Relaxed point defects in Ag2ZnSnTe4 (I-4)

Each is one defect in a periodic cell, named by the atoms that it adds and removes. Nearby atoms may have rearranged, and its site needn't be the most stable one. Unless it was free, the lattice is the bulk crystal's, which may come from another functional.

One Ag vacancy (Ag23Sn12Te48Zn12, charge -1), relaxed in r2SCAN+rVV10:
95
Lattice="-9.5824 -9.5824 -6.19 9.5824 -9.5824 -6.19 6.3883 -6.3883 12.38" pbc="T T T"
Ag -0.073 -16.087 -9.417
Te 1.546 -17.616 -7.704
Te -1.509 -14.365 -7.731
Te 4.885 -14.282 -7.662
Zn 0.014 -19.172 -6.216
Ag -3.178 -15.958 -6.202
Ag 3.212 -15.974 -6.235
Zn 0.003 -12.816 -6.22
Zn 6.446 -12.69 -6.235
Te -8.031 -11.029 -4.902
Te 8.05 -8.146 -4.909
Te 1.555 -20.706 -4.72
Te 4.848 -17.613 -4.715
Te -4.853 -14.303 -4.727
Te 1.555 -14.339 -4.722
Te 7.932 -14.294 -4.705
Te -1.544 -11.253 -4.741
Te 4.845 -11.241 -4.701
Te -4.838 -7.93 -4.7
Te 1.553 -7.942 -4.721
Ag 9.676 -12.665 -3.213
Ag 3.194 -19.156 -3.102
Sn -0.002 -15.98 -3.093
Sn 6.398 -15.962 -3.088
Ag -3.194 -12.776 -3.104
Ag 3.195 -12.785 -3.108
Sn -6.413 -9.625 -3.144
Sn 0.001 -9.602 -3.108
Sn 6.43 -9.549 -3.148
Ag -3.203 -6.386 -3.094
Ag 3.207 -6.387 -3.111
Te 4.732 -20.802 -1.497
Te 1.658 -17.519 -1.469
Te 8.056 -17.513 -1.461
Te -1.66 -14.431 -1.478
Te 4.723 -14.422 -1.467
Te -4.748 -11.138 -1.486
Te 1.659 -11.14 -1.476
Te 8.055 -11.132 -1.509
Te -1.652 -8.046 -1.486
Te 4.757 -8.037 -1.498
Te 1.666 -4.757 -1.49
Zn 3.289 -22.403 0.048
Ag 0.012 -19.17 0.031
Ag 6.396 -19.172 0.007
Zn 3.173 -15.955 0.023
Zn 9.624 -15.96 -0.002
Ag 0.004 -12.788 0.01
Ag 6.409 -12.768 -0.019
Zn -3.204 -9.589 -0.008
Zn 3.216 -9.582 -0.01
Ag -0.011 -6.381 0.005
Zn 3.116 -3.162 0.063
Te 1.689 -20.848 1.465
Te 8.053 -20.841 1.472
Te -1.635 -17.526 1.518
Te 4.734 -17.508 1.482
Te 11.171 -17.475 1.521
Te 1.612 -14.448 1.537
Te 8.057 -14.421 1.47
Te -1.656 -11.131 1.486
Te 4.747 -11.134 1.478
Te 8.043 -8.051 1.468
Te 1.661 -8.045 1.479
Sn 3.187 -19.168 3.103
Sn 9.595 -19.168 3.079
Ag 6.404 -15.962 3.08
Sn -3.159 -12.806 3.142
Sn 3.187 -12.774 3.106
Sn 9.606 -12.78 3.106
Ag 0.002 -9.583 3.099
Ag 6.399 -9.585 3.096
Sn 3.211 -6.386 3.097
Ag 12.906 -16.06 3.207
Ag -0.114 -15.887 3.215
Te 1.51 -17.637 4.711
Te 7.931 -17.625 4.701
Te 4.858 -14.321 4.715
Te 11.278 -14.32 4.709
Te 1.511 -11.257 4.729
Te 7.942 -11.226 4.719
Te 4.853 -7.945 4.724
Te 1.528 -4.809 4.657
Te -1.756 -14.43 4.896
Zn -0.05 -12.87 6.135
Ag 3.174 -15.977 6.171
Ag 9.603 -15.971 6.168
Zn 6.393 -12.765 6.199
Ag 3.173 -9.587 6.201
Zn 6.403 -6.406 6.223
Ag 3.201 -3.223 6.196
Te 4.846 -11.225 7.684
Te 4.852 -4.856 7.693
Sn 6.356 -9.561 9.343
Te 4.955 -7.931 11.09
